Relaxed structures from a DFT study of the gas-phase protolysis Al(CH3)3 + (CH3)3CNH2 → Al((CH3)3CNH)(CH3)2 + CH4

They can include metastable forms and fragments. Learned potentials proposed many of the starting structures.

A free molecule (1 Al, 6 C, 16 H and 1 N atoms, singlet), relaxed in ωB97X-D3(BJ):
24
pbc="F F F"
Al -1.167 -1.022 -0.687
C -2.697 -0.647 0.472
H -2.507 -0.962 1.513
H -2.95 0.425 0.509
H -3.593 -1.189 0.126
C -1.312 -2.309 -2.152
H -2.093 -2.003 -2.87
H -1.611 -3.303 -1.777
H -0.375 -2.437 -2.719
C 1.621 1.881 -0.459
H 0.818 2.37 -1.032
H 2.373 1.51 -1.175
H 2.106 2.636 0.18
C 1.051 0.722 0.375
C -0.005 1.262 1.341
H -0.826 1.749 0.793
H 0.439 2.005 2.022
H -0.432 0.452 1.953
C 2.186 0.06 1.174
H 1.79 -0.766 1.786
H 2.685 0.782 1.84
H 2.947 -0.357 0.493
N 0.434 -0.264 -0.516
H 1.117 -0.596 -1.189

The reactants' complex (1 Al, 7 C, 20 H and 1 N atoms, singlet), relaxed in ωB97X-D3(BJ):
29
pbc="F F F"
Al -1.018 -0.612 1.117
C -0.491 0.559 2.627
H -0.772 1.618 2.475
H -1.012 0.24 3.548
H 0.588 0.539 2.856
C -0.114 -2.367 0.993
H -0.468 -2.995 1.831
H 0.986 -2.333 1.081
H -0.357 -2.925 0.071
C -2.958 -0.625 0.701
H -3.527 -1.142 1.494
H -3.395 0.388 0.623
H -3.196 -1.155 -0.241
C 1.161 -0.678 -1.868
H 0.431 -0.812 -2.684
H 1.092 -1.543 -1.195
H 2.166 -0.662 -2.317
C 0.905 0.626 -1.113
C 0.969 1.821 -2.072
H 0.778 2.767 -1.539
H 1.964 1.891 -2.537
H 0.225 1.721 -2.879
C 1.904 0.801 0.031
H 1.677 1.702 0.623
H 2.923 0.903 -0.372
H 1.882 -0.065 0.708
N -0.467 0.548 -0.52
H -1.136 0.317 -1.251
H -0.737 1.474 -0.19
